Relaxed crystal structures

FeAlF5 (C2/c), relaxed in r2SCAN+U:
{"group": "C2/c", "cell": {"a": 7.144, "b": 7.408, "c": 7.078, "beta": 119.56}, "sites": [["Al", "4a", 0, 0, 0], ["Fe", "4b", 0, 0.5, 0], ["F", "4e", 0, 0.0346, 0.25], ["F", "8f", 0.2919, -0.0155, 0.1468], ["F", "8f", 0.0159, 0.2388, -0.0242]]}

Na2FeF4 (Pbam), relaxed in r2SCAN:
{"group": "Pbam", "cell": {"a": 5.576, "b": 9.376, "c": 3.276}, "sites": [["Fe", "2a", 0, 0, 0], ["Na", "4h", 0.0712, 0.3193, 0.5], ["F", "4h", 0.2317, 0.0467, 0.5], ["F", "4g", 0.3639, 0.3056, 0]]}
